Relaxed structures: P-4m2 AlInP2(112) [zincblende (110)] on P42/mnm SnO2(100)

1 cell of AlInP2(112) on 3 of SnO2(100), with [1-10] along [01-1]; the film is strained by +2.8% and −2.1% in the plane and −0.3% along its normal. The learned potential PET-MAD placed the film on the substrate, for up to three pairs of terminations. DFT then relaxed up to 6 Å on each side of the interface, with the rest of the substrate held and the rest of the film rigid, and the same atoms of each slab alone.

The strained slab of P-4m2 AlInP2(112) [zincblende (110)] alone (9 Al, 9 In and 18 P atoms), relaxed in r2SCAN+rVV10:
36
Lattice="3.2048 4.7519 0 -6.4097 4.7519 0 0 0 30.24" pbc="T T F"
P -4.475 4.318 6.848
P -1.562 1.925 7.014
In 0.871 1.728 7.523
Al -2.308 4.051 7.603
In -2.095 7.982 9.015
P -1.265 5.564 9.055
Al 1.095 5.613 9.062
P 1.801 3.316 9.23
P -1.274 1.99 11.026
Al 1.095 2.037 11.14
In -2.119 4.4 11.162
P -4.64 4.473 11.179
P 1.934 3.193 13.038
In 1.1 5.604 13.135
Al -2.116 8.002 13.116
P -1.416 5.699 13.212
P -4.485 4.388 15.038
In 1.092 2.047 15.134
Al -2.125 4.444 15.115
P -1.425 2.142 15.211
P -1.289 5.582 17.037
Al 1.071 5.639 17.115
In -2.122 7.993 17.133
P 1.771 3.336 17.211
P -1.314 1.99 19.061
Al 1.055 2.065 19.087
In -2.124 4.407 19.102
P -4.645 4.508 19.226
P 1.908 3.23 21.001
In 1.057 5.634 21.231
P -1.456 5.702 21.206
Al -2.147 8.009 21.168
In 0.884 1.717 22.702
Al -2.404 4.12 22.657
P -4.642 4.193 23.226
P -1.476 2.115 23.381
